Relaxed structures from a DFT study of an O vacancy near the interface of amorphous Al2O3 on amorphous InGaZn4O7

They can include metastable forms and reference structures, such as a clean host or a free molecule. Learned potentials proposed many of the starting structures, and made any amorphous part.

A periodic cell (Al52Ga11In11O154Zn44, charge +2), relaxed in HSE06:
272
Lattice="11 0 0 0 11 0 0 0 25.5228" pbc="T T T"
Zn 4.047 4.394 0.132
O 8.446 7.544 0.133
O 2.409 0.422 0.235
Al 3.809 1.43 0.163
Ga 6.845 0.564 0.464
In 7.236 5.79 0.528
Zn 5.24 8.809 0.587
O 7.131 9.765 0.605
O 3.331 8.891 0.708
Zn 10.33 7.002 0.895
O 3.467 5.89 1.134
Zn 8.814 2.38 1.352
O 1.161 4.229 1.604
O 6.156 7.283 1.582
O 10.563 1.604 1.737
O 4.262 1.966 1.779
O 7.937 4.168 1.935
O 7.138 1.398 2.085
O 0.928 7.515 2.067
In 7.947 8.467 2.112
In 5.975 3.186 2.405
Zn 1.83 5.818 2.386
Zn 4.61 6.594 2.52
O 9.154 6.714 2.545
Zn 2.408 8.861 2.48
Zn 10.803 0.025 2.822
Zn 0.655 2.896 2.885
Ga 3.221 0.947 3.02
O 9.673 9.424 2.979
O 1.808 10.673 3.051
O 4.977 4.851 3.321
Zn 10.677 7.754 3.598
O 3.862 7.993 3.621
O 7.095 9.551 3.648
In 8.973 4.963 3.664
O 4.593 0.041 3.822
O 2.364 2.38 3.846
Zn 6.53 0.619 3.853
O 10.502 3.711 4.26
O 5.954 2.502 4.377
O 2.122 5.556 4.386
Zn 5.391 8.981 4.448
Ga 8.777 9.966 4.632
In 3.451 3.901 4.656
O 10.387 0.167 4.829
Zn 5.827 5.703 4.923
O 1.041 8.411 4.9
O 10.003 6.386 5.147
Zn 2.736 7.37 5.11
Zn 1.195 10.371 5.073
O 7.667 5.035 5.291
O 7.776 0.319 5.456
O 6.44 7.372 5.59
Zn 4.361 0.493 5.7
In 0.498 4.939 5.658
O 9.013 8.669 5.913
Ga 8.216 6.896 6.007
Zn 9.44 1.291 6.148
O 4.715 4.572 6.087
O 2.506 0.245 6.197
In 6.58 3.193 6.228
O 5.079 9.713 6.217
O 1.817 3.614 6.639
In 10.861 7.98 6.631
O 3.335 7.683 6.901
Zn 6.654 10.73 6.95
O 5.456 1.429 7.03
Zn 1.576 1.671 7
O 8.303 2.446 7.201
Zn 5.422 8.103 7.274
Zn 2.916 9.592 7.385
O 0.607 6.17 7.461
O 10.787 1.443 7.649
O 0.911 9.404 7.602
O 8.735 6.864 7.828
Zn 4.706 5.069 7.986
O 6.291 4.006 8.194
Zn 2.348 6.836 8.301
O 6.793 9.524 8.442
Ga 1.967 3.861 8.501
Zn 4.271 1.21 8.564
Zn 9.779 2.869 8.597
O 5.613 6.697 8.571
Zn 0.119 10.786 8.628
O 2.599 2.16 8.896
Zn 7.046 2.361 8.853
Zn 7.315 5.604 8.889
O 3.899 10.311 8.921
Zn 10.22 5.741 8.981
O 3.125 5.125 9.122
In 8.379 8.467 9.245
O 0.401 4.015 9.415
O 8.788 4.44 9.399
O 9.579 10.109 9.701
O 5.713 1.366 9.938
O 2.258 7.736 9.96
Zn 5.694 10.185 10.035
O 8.623 1.998 10.107
O 1.25 10.992 10.241
O 10.302 7.123 10.391
Zn 5.521 7.239 10.427
O 7.503 7.071 10.494
In 2.878 9.6 10.641
Ga 8.579 0.315 10.785
In 2.182 1.722 10.997
Ga 8.418 3.624 11.14
Ga 0.969 7.258 11.141
Zn 3.422 5.1 11.202
O 4.74 8.812 11.238
O 6.591 3.817 11.328
O 7.214 10.262 11.261
Ga 5.4 2.397 11.412
Zn 0.393 4.321 11.393
Zn 10.933 10.165 11.383
O 3.713 3.171 11.56
O 3.45 0.274 11.818
O 9.608 4.834 11.886
Zn 8.855 6.866 11.866
O 1.645 5.736 12.049
O 4.888 6.104 11.955
O 0.947 8.782 12.148
O 0.639 2.549 12.151
O 9.664 0.247 12.273
Zn 6.371 5.182 12.751
O 8.394 2.522 12.909
Zn 4.668 7.813 12.983
Zn 7.604 9.729 13.03
O 5.576 1.536 13.133
Ga 10.11 1.868 13.154
Al 4.032 0.493 13.435
O 8.923 8.336 13.385
O 7.92 6.019 13.581
Zn 9.642 5.147 13.813
O 2.926 7.505 13.85
Zn 10.819 8.55 13.754
Zn 4.203 3.224 13.982
Al 1.941 6.032 13.999
O 6.243 8.392 14.064
Ga 7.052 2.312 14.151
Zn 1.44 2.623 14.215
O 2.611 4.376 14.223
O 0.155 6.604 14.24
O 3.088 1.642 14.25
O 6.098 3.956 14.301
O 0.12 1.121 14.428
O 4.11 9.97 14.383
O 10.44 3.596 14.491
Al 7.665 7.436 14.652
O 7.093 10.731 14.655
O 1.132 9.543 14.896
Al 2.76 8.861 14.952
Al 5.692 9.766 15.255
Al 0.251 10.903 15.601
O 7.819 1.907 15.841
Al 5.832 4.783 15.948
O 4.287 5.662 15.95
Al 8.053 0.174 16.044
O 1.795 5.963 15.989
O 6.759 6.428 15.978
O 9.584 10.282 15.961
O 4.496 3.223 16.102
Al 2.914 4.373 16.1
Al 0.187 6.655 16.055
O 8.87 7.611 16.079
Al 10.661 3.779 16.202
O 1.385 3.221 16.317
O 5.239 0.187 16.581
O 10.025 5.432 16.553
O 3.086 8.301 16.583
O 6.235 8.923 16.708
O 7.373 4.299 16.907
Al 8.265 5.89 16.876
Al 9.638 8.874 17.038
O 0.702 0.523 17.106
Al 4.773 1.816 17.091
O 0.246 8.124 17.068
Al 3.422 6.461 17.321
Al 7.91 2.694 17.532
O 9.74 3.086 17.473
Al 1.495 1.936 17.553
Al 6.267 7.519 17.79
O 7.648 10.959 17.762
O 3.2 1.547 17.919
O 3.02 4.676 17.871
Al 1.83 8.527 17.851
Al 5.995 10.257 17.98
O 6.112 2.434 18.172
O 4.923 6.556 18.391
O 7.705 6.604 18.42
O 2.358 7.071 18.616
O 9.402 9.412 18.699
O 2.243 9.97 18.713
O 0.987 2.85 18.992
Al 3.33 0.282 19.133
O 8.724 1.84 19.14
O 5.847 8.831 19.087
Al 8.81 0.079 19.229
O 5.08 0.171 19.322
Al 10.088 3.039 19.272
Al 2.369 4.071 19.326
Al 5.624 3.175 19.677
O 9.048 4.366 20.015
O 6.286 4.785 19.988
Al 7.978 5.783 20.026
O 0.692 8.321 19.968
O 3.833 3.224 20.062
O 1.161 5.155 20.1
Al 5.029 6.012 20.078
Al 9.985 8.563 20.118
O 10.786 0.145 20.22
Al 1.995 6.872 20.332
Al 1.285 10 20.316
O 9.143 7.126 20.459
Al 4.902 8.742 20.583
O 7.673 10.737 20.592
O 2.552 0.3 20.685
O 3.487 5.712 20.79
Al 6.061 0.4 20.891
O 3.185 8.399 20.936
O 5.749 2.128 21.13
O 10.546 2.921 21.169
O 5.675 7.252 21.208
Al 0.699 4.268 21.512
Al 10.732 1.22 21.626
O 9.656 9.314 21.688
O 5.176 10.084 21.718
Al 4.141 2.833 21.803
Al 9.044 4.251 21.895
O 7.997 5.68 21.935
O 2.252 3.739 22.236
O 1.676 6.678 22.181
Al 8.873 7.248 22.213
O 1.248 9.653 22.208
Al 8.329 10.347 22.279
Al 2.458 0.131 22.418
O 9.223 0.99 22.458
O 10.564 5.005 22.595
Al 3.192 5.472 22.617
Al 2.571 8.287 22.67
O 1.087 1.222 22.758
O 3.568 1.515 22.831
O 4.743 4.247 22.782
O 7.533 8.208 22.834
O 6.818 0.35 22.997
O 7.76 3.393 23.023
Al 5.848 7.395 23.035
O 4.001 7.045 23.298
O 10.248 7.568 23.319
Al 10.646 9.345 23.378
Al 7.974 1.681 23.454
Al 5.191 10.467 23.515
Al 2.06 2.524 23.599
Al 6.313 4.38 23.629
Al 0.498 6.353 23.608
O 3.336 9.973 23.551
O 8.96 9.934 23.976
O 6.466 6.073 24.071
O 5.782 8.876 24.213
O 2.111 5.293 24.261
O 1.692 8.073 24.29
Al 7.743 8.832 24.572
O 0.636 2.841 24.664
O 0.444 10.194 24.787
O 3.24 2.884 24.925
O 5.195 0.485 25.087
Al 2.18 9.749 25.06
O 8.101 1.638 25.182
O 10.818 5.698 25.174
Zn 3.035 7.023 25.185
Al 0.954 4.384 25.412
Zn 0.439 1.037 25.478
O 5.993 4.044 25.479

A periodic cell (Al52Ga11In11O154Zn44, charge +1, net moment 1 μB), relaxed in HSE06:
272
Lattice="11 0 0 0 11 0 0 0 25.5228" pbc="T T T"
Al 3.624 1.35 0.011
Zn 3.658 4.383 0
O 5.583 3.784 0.094
Zn 0.567 1.329 0.218
O 8.597 7.758 0.162
Zn 2.26 6.999 0.385
Zn 10.545 7.925 0.442
Zn 5.125 8.616 0.365
Ga 6.626 0.468 0.533
Al 10.812 4.547 0.475
In 7.685 5.817 0.629
O 6.994 9.697 0.566
O 3.232 8.85 0.737
O 3.056 5.612 1.371
O 6.081 7.168 1.4
Zn 8.656 2.217 1.496
O 3.988 1.848 1.67
O 10.485 1.541 1.857
O 0.933 7.57 2.042
O 6.884 1.334 2.131
O 7.858 3.943 2.081
In 7.779 8.435 2.112
In 5.765 3.185 2.247
O 0.032 4.451 2.2
Zn 4.524 6.514 2.36
Zn 1.497 5.712 2.632
O 8.783 6.612 2.601
Zn 2.415 8.906 2.609
Zn 10.799 10.863 2.832
O 9.571 9.363 2.918
O 1.738 10.688 2.923
Ga 3.099 0.945 3.036
Zn 0.388 2.736 3.233
O 4.914 4.861 3.283
Zn 10.502 7.665 3.51
O 3.827 7.894 3.602
O 6.982 9.565 3.626
In 8.978 4.817 3.683
O 4.433 0.002 3.848
O 2.237 2.418 3.822
Zn 6.326 0.638 3.888
O 5.563 2.549 4.361
Zn 5.315 8.931 4.445
O 2.039 5.444 4.484
In 3.511 3.819 4.641
Ga 8.661 9.991 4.574
O 10.235 3.36 4.719
O 10.293 0.141 4.792
Zn 5.772 5.712 4.829
O 0.934 8.349 4.836
O 10.027 6.249 5.055
Zn 2.641 7.321 5.085
O 7.599 5.028 5.29
O 7.696 0.401 5.359
Zn 0.939 10.261 5.383
O 6.342 7.364 5.565
Zn 4.257 0.453 5.733
O 8.952 8.579 5.717
In 0.443 4.8 5.755
Zn 9.435 1.541 5.939
Ga 8.114 6.857 5.918
O 4.679 4.636 6.091
O 2.415 0.21 6.232
In 6.461 3.215 6.201
O 5.101 9.735 6.2
In 10.743 7.861 6.581
O 1.846 3.57 6.704
O 3.252 7.735 6.863
Zn 6.643 10.805 6.917
O 5.376 1.452 7.017
Zn 1.545 1.658 7.067
O 8.194 2.441 7.154
Zn 5.342 8.136 7.248
O 0.709 9.472 7.415
O 0.593 6.132 7.452
Zn 2.792 9.582 7.465
O 10.717 1.465 7.603
O 8.756 6.922 7.726
Zn 4.703 5.116 7.981
O 6.271 4.041 8.205
Zn 2.347 6.784 8.256
O 5.613 6.757 8.547
O 6.776 9.641 8.451
Zn 4.25 1.184 8.583
Zn 9.717 2.851 8.56
Ga 1.988 3.838 8.556
Zn 0.039 10.814 8.643
Zn 7.009 2.368 8.819
O 2.58 2.126 8.93
Zn 7.322 5.627 8.854
O 3.849 10.302 8.935
Zn 10.272 5.712 8.984
O 3.139 5.124 9.136
In 8.342 8.513 9.148
O 8.806 4.466 9.349
O 0.416 4.002 9.454
O 9.517 10.124 9.709
O 5.689 1.411 9.941
O 2.347 7.754 9.866
O 8.575 2.043 10.089
Zn 5.71 10.241 10.093
O 1.176 10.958 10.247
O 10.456 7.135 10.282
O 7.546 7.09 10.419
Zn 5.537 7.284 10.408
In 2.855 9.617 10.702
Ga 8.575 0.373 10.831
In 2.135 1.691 10.992
Ga 8.431 3.682 11.117
Ga 1.091 7.273 11.084
Zn 3.473 5.115 11.235
O 4.766 8.848 11.25
Ga 5.403 2.478 11.397
O 6.611 3.896 11.358
Zn 0.415 4.399 11.417
Zn 10.797 9.98 11.407
O 7.185 10.385 11.368
O 3.707 3.195 11.557
Zn 8.989 6.964 11.737
O 3.466 0.321 11.829
O 9.603 4.939 11.854
O 4.942 6.152 11.953
O 1.71 5.781 12.072
O 1.199 8.821 12.068
O 9.793 0.422 12.19
O 0.724 2.647 12.174
O 9.401 8.648 12.682
Zn 6.47 5.305 12.773
O 8.451 2.638 12.893
Zn 4.718 7.856 12.985
Zn 7.746 9.595 13.03
O 5.614 1.629 13.13
Ga 10.177 1.975 13.136
Al 4.098 0.552 13.427
O 7.994 6.24 13.619
Zn 0.021 8.602 13.715
Zn 9.672 5.304 13.802
O 3.001 7.549 13.906
Zn 4.26 3.283 14.033
Al 1.999 6.091 14.049
Ga 7.084 2.43 14.097
O 6.323 8.332 14.117
Zn 1.539 2.696 14.177
O 3.166 1.677 14.297
O 6.14 4.072 14.325
O 2.674 4.44 14.276
O 0.23 6.686 14.264
O 4.207 10.003 14.343
O 10.536 3.741 14.382
O 0.163 1.27 14.466
O 7.194 10.644 14.613
O 1.226 9.656 14.881
Al 7.561 7.33 14.961
Al 2.841 8.944 14.957
Al 5.769 9.777 15.244
Al 0.349 0.027 15.604
O 7.754 1.897 15.748
O 9.006 7.841 15.873
Al 8.114 0.198 15.97
Al 5.848 4.772 16.037
O 4.326 5.709 16.016
O 1.827 6.043 16.047
O 9.693 10.431 15.973
Al 10.707 3.772 16.1
Al 0.18 6.714 16.083
O 4.531 3.261 16.154
Al 2.939 4.435 16.172
O 6.838 6.362 16.232
O 1.435 3.292 16.347
O 10.05 5.425 16.538
O 5.271 0.184 16.564
O 3.16 8.434 16.605
O 6.334 8.935 16.698
O 7.331 4.152 16.962
Al 9.707 8.98 16.985
O 0.843 0.575 17.122
Al 4.76 1.802 17.104
O 0.301 8.198 17.095
O 9.781 2.856 17.217
Al 8.436 5.449 17.409
Al 3.452 6.528 17.378
Al 7.882 2.533 17.499
Al 1.521 2.042 17.629
O 7.709 0.069 17.723
Al 6.367 7.51 17.78
Al 1.896 8.678 17.838
O 3.214 1.586 17.981
O 3.065 4.737 17.954
Al 6.048 10.288 17.969
O 6.107 2.341 18.188
O 4.975 6.617 18.422
O 7.746 6.67 18.519
O 2.389 7.222 18.638
O 9.468 9.484 18.681
O 2.193 10.058 18.854
Al 10.084 3.131 19.025
O 9.134 4.645 19.008
O 8.714 1.959 19.119
O 0.926 2.929 19.067
O 5.965 8.864 19.076
Al 8.908 0.186 19.228
O 5.059 0.163 19.328
Al 3.303 0.366 19.258
Al 2.603 4.281 19.547
Al 5.719 3.113 19.7
O 6.423 4.717 19.975
Al 8.143 5.708 20.019
Al 5.184 5.966 20.044
O 3.939 3.111 20.121
O 1.157 5.321 20.059
Al 9.978 8.562 20.084
O 10.664 0.335 20.247
O 0.708 8.452 20.18
Al 2.001 7.024 20.343
O 9.289 7.056 20.446
Al 1.159 10.191 20.426
O 3.59 5.573 20.641
Al 5.037 8.663 20.567
O 7.742 10.842 20.556
O 2.44 0.444 20.804
Al 6.088 0.368 20.844
O 3.315 8.333 20.987
O 5.912 2.093 21.141
O 10.262 3.159 21.165
O 5.853 7.17 21.176
Al 0.654 4.351 21.38
O 9.531 9.257 21.648
Al 10.735 1.409 21.689
O 5.302 10.007 21.656
O 8.353 5.45 21.833
Al 4.274 2.637 21.859
O 2.226 3.758 22.027
O 1.851 6.635 22.135
Al 9.027 7.177 22.19
Al 8.379 10.491 22.22
O 0.91 10.154 22.363
Al 9.177 4.089 22.451
Al 3.305 5.336 22.519
Al 2.341 0.342 22.597
O 9.246 1.117 22.554
O 3.952 1.163 22.796
O 4.767 4.073 22.832
Al 2.99 8.05 22.758
O 1.057 1.685 22.896
O 10.809 4.82 22.889
O 6.837 0.338 23.007
O 7.665 7.866 23.002
Al 5.989 7.198 23.071
O 4.225 6.809 23.169
O 10.448 7.491 23.207
Al 10.581 9.313 23.332
O 7.771 3.356 23.368
Al 5.074 10.557 23.384
O 3.252 9.822 23.459
Al 7.939 1.601 23.622
Al 0.799 6.348 23.638
Al 1.619 3.291 23.773
O 8.93 9.946 23.89
Al 6.167 4.201 23.964
O 2.244 5.082 24.078
O 5.78 8.848 24.058
O 6.565 5.868 24.203
O 1.927 7.833 24.227
Al 7.7 8.858 24.539
O 2.949 2.752 24.801
O 0.294 9.525 25.043
Al 2.118 9.564 24.979
O 5.047 0.389 25.077
O 0.277 3.162 25.06
O 8.009 1.458 25.329
O 2.17 0.331 25.398
O 0.188 6.099 25.364

A periodic cell (Al52Ga11In11O154Zn44), relaxed in HSE06:
272
Lattice="11 0 0 0 11 0 0 0 25.5228" pbc="T T T"
Al 3.621 1.362 0.019
Zn 3.653 4.367 0.028
O 5.557 3.714 0.07
Zn 0.589 1.404 0.213
O 8.647 7.795 0.166
In 8.032 5.705 0.29
Zn 2.256 6.989 0.384
Zn 5.136 8.592 0.371
Ga 6.616 0.447 0.524
Al 10.64 4.605 0.454
Zn 10.586 7.953 0.484
O 7.002 9.685 0.56
O 3.235 8.862 0.733
O 3.07 5.612 1.379
O 6.087 7.181 1.371
Zn 8.655 2.161 1.55
O 3.972 1.845 1.681
O 10.511 1.532 1.857
O 0.962 7.586 2.048
O 6.839 1.276 2.128
In 7.759 8.336 2.109
O 10.998 4.46 2.186
In 5.807 3.178 2.262
O 7.873 3.762 2.301
Zn 4.576 6.498 2.33
Zn 1.477 5.69 2.601
Zn 2.449 8.894 2.608
O 8.902 6.672 2.752
Zn 10.796 10.86 2.818
O 9.559 9.385 2.899
Ga 3.097 0.939 3.046
O 1.74 10.66 2.999
Zn 0.387 2.762 3.216
O 4.931 4.85 3.284
Zn 10.501 7.679 3.503
O 3.843 7.864 3.607
O 6.987 9.514 3.623
In 8.991 4.807 3.699
O 2.229 2.408 3.831
O 4.426 10.968 3.845
Zn 6.321 0.583 3.868
O 5.497 2.513 4.389
Zn 5.319 8.911 4.441
O 2.025 5.422 4.472
In 3.527 3.811 4.614
Ga 8.668 9.966 4.557
O 10.265 3.343 4.746
O 10.307 0.127 4.798
Zn 5.786 5.711 4.825
O 0.936 8.326 4.827
Zn 2.647 7.284 5.068
O 10.007 6.219 5.19
O 7.696 0.386 5.332
O 7.591 4.999 5.312
Zn 0.996 10.263 5.296
O 6.372 7.349 5.581
Zn 4.286 0.471 5.722
In 0.454 4.788 5.78
O 8.961 8.588 5.754
Zn 9.45 1.544 5.907
Ga 8.153 6.833 5.922
O 4.671 4.643 6.087
O 2.436 0.215 6.223
In 6.465 3.214 6.181
O 5.1 9.727 6.202
In 10.771 7.865 6.576
O 1.854 3.563 6.73
O 3.261 7.715 6.851
Zn 6.66 10.788 6.896
O 5.399 1.442 7.041
Zn 1.539 1.654 7.04
O 8.195 2.418 7.14
Zn 5.343 8.106 7.22
O 0.748 9.459 7.424
Zn 2.816 9.578 7.434
O 0.62 6.138 7.485
O 10.723 1.463 7.609
O 8.74 6.904 7.758
Zn 4.707 5.108 7.971
O 6.277 4.033 8.201
Zn 2.364 6.787 8.264
Zn 9.697 2.842 8.539
O 6.788 9.664 8.46
Zn 4.242 1.171 8.577
Ga 1.992 3.833 8.572
O 5.61 6.753 8.551
Zn 0.051 10.802 8.625
Zn 6.988 2.335 8.787
Zn 7.329 5.624 8.832
O 3.851 10.29 8.933
O 2.589 2.123 8.954
Zn 10.28 5.715 8.978
In 8.336 8.508 9.13
O 3.155 5.113 9.152
O 8.816 4.462 9.345
O 0.424 4 9.472
O 9.523 10.113 9.705
O 5.677 1.407 9.948
O 2.377 7.731 9.892
O 8.559 2.037 10.078
Zn 5.713 10.242 10.087
O 1.177 10.952 10.245
O 10.468 7.121 10.301
O 7.544 7.098 10.427
Zn 5.539 7.287 10.406
In 2.858 9.617 10.693
Ga 8.577 0.366 10.816
In 2.128 1.689 10.996
Ga 8.428 3.678 11.098
Ga 1.102 7.266 11.094
Zn 3.477 5.118 11.226
O 4.77 8.854 11.255
Ga 5.405 2.477 11.398
O 6.611 3.895 11.364
Zn 0.408 4.401 11.419
Zn 10.797 9.972 11.39
O 7.182 10.396 11.374
O 3.715 3.2 11.601
Zn 8.991 6.966 11.731
O 3.454 0.319 11.838
O 9.593 4.932 11.857
O 4.942 6.156 11.958
O 1.712 5.776 12.088
O 1.198 8.82 12.07
O 9.798 0.419 12.175
O 0.724 2.648 12.183
O 9.393 8.647 12.69
Zn 6.473 5.308 12.768
O 8.447 2.632 12.894
Zn 4.715 7.859 12.982
Zn 7.741 9.599 13.027
O 5.61 1.626 13.136
Ga 10.171 1.969 13.127
Al 4.091 0.557 13.431
O 7.99 6.242 13.625
Zn 0.018 8.607 13.71
Zn 9.666 5.304 13.8
O 2.998 7.553 13.909
Zn 4.246 3.293 13.999
Al 1.994 6.094 14.048
Ga 7.078 2.434 14.095
O 6.317 8.339 14.118
Zn 1.529 2.699 14.182
O 3.158 1.682 14.303
O 6.132 4.075 14.321
O 2.666 4.444 14.284
O 0.225 6.692 14.266
O 4.202 10.008 14.348
O 10.534 3.749 14.389
O 0.149 1.273 14.467
O 7.192 10.649 14.614
O 1.221 9.662 14.88
Al 7.555 7.335 14.961
Al 2.836 8.948 14.959
Al 5.766 9.784 15.245
Al 0.342 0.03 15.603
O 7.748 1.904 15.75
O 8.998 7.845 15.877
Al 8.107 0.206 15.973
Al 5.84 4.776 16.031
O 4.319 5.715 16.015
O 1.822 6.05 16.05
O 9.685 10.436 15.972
O 4.525 3.268 16.149
Al 10.703 3.78 16.106
Al 0.176 6.721 16.084
Al 2.937 4.436 16.171
O 6.825 6.371 16.23
O 1.429 3.295 16.348
O 10.047 5.434 16.544
O 5.269 0.194 16.565
O 3.152 8.443 16.608
O 6.331 8.945 16.699
O 7.327 4.161 16.956
Al 9.699 8.986 16.986
O 0.836 0.579 17.119
Al 4.754 1.811 17.103
O 0.295 8.207 17.095
O 9.775 2.864 17.221
Al 8.431 5.454 17.413
Al 3.442 6.531 17.377
Al 7.876 2.542 17.5
Al 1.514 2.045 17.631
O 7.704 0.079 17.724
Al 6.358 7.517 17.779
Al 1.889 8.688 17.844
O 3.208 1.589 17.977
O 3.056 4.743 17.952
Al 6.042 10.3 17.974
O 6.1 2.354 18.186
O 4.967 6.624 18.418
O 7.736 6.675 18.517
O 2.379 7.228 18.636
O 9.46 9.495 18.678
O 2.19 10.07 18.855
Al 10.077 3.138 19.036
O 9.124 4.652 19.006
O 8.703 1.97 19.119
O 0.917 2.933 19.063
O 5.955 8.872 19.072
Al 8.902 0.198 19.233
O 5.056 0.175 19.332
Al 3.301 0.377 19.265
Al 2.595 4.293 19.549
Al 5.709 3.123 19.701
O 6.416 4.726 19.973
Al 8.137 5.715 20.024
Al 5.18 5.978 20.044
O 3.926 3.119 20.107
O 1.147 5.329 20.055
Al 9.972 8.572 20.081
O 10.651 0.347 20.242
O 0.702 8.467 20.17
Al 1.997 7.031 20.343
O 9.282 7.066 20.436
Al 1.15 10.206 20.428
O 3.583 5.584 20.632
Al 5.033 8.674 20.567
O 7.734 10.851 20.555
O 2.426 0.462 20.803
Al 6.084 0.384 20.865
O 3.31 8.345 20.977
O 5.893 2.107 21.139
O 10.258 3.169 21.162
O 5.859 7.184 21.166
Al 0.649 4.363 21.384
O 9.516 9.258 21.643
Al 10.73 1.418 21.696
O 5.29 10.016 21.654
O 8.367 5.458 21.831
Al 4.242 2.649 21.853
O 2.22 3.763 22.017
O 1.845 6.647 22.128
Al 9.031 7.193 22.186
Al 8.377 10.503 22.22
O 0.89 10.178 22.352
Al 9.172 4.094 22.468
Al 3.304 5.345 22.519
Al 2.328 0.361 22.603
O 9.238 1.127 22.553
O 3.939 1.177 22.79
O 4.744 4.078 22.816
Al 2.988 8.062 22.753
O 1.044 1.703 22.903
O 10.812 4.825 22.894
O 6.83 0.348 22.993
O 7.673 7.857 23.027
O 4.222 6.823 23.145
Al 5.986 7.205 23.07
O 10.455 7.498 23.197
O 7.749 3.348 23.346
Al 10.58 9.32 23.344
O 3.238 9.841 23.448
Al 5.064 10.554 23.389
Al 7.934 1.604 23.636
Al 0.813 6.366 23.651
Al 1.589 3.33 23.793
O 8.928 9.959 23.882
Al 6.134 4.183 23.963
O 5.771 8.858 24.044
O 2.258 5.096 24.064
O 6.538 5.851 24.15
O 1.942 7.848 24.219
Al 7.71 8.87 24.557
O 2.911 2.754 24.814
O 0.303 9.531 25.034
Al 2.123 9.575 24.985
O 5.035 0.394 25.066
O 0.242 3.215 25.061
O 8.004 1.454 25.341
O 2.164 0.34 25.411
O 0.257 6.129 25.383
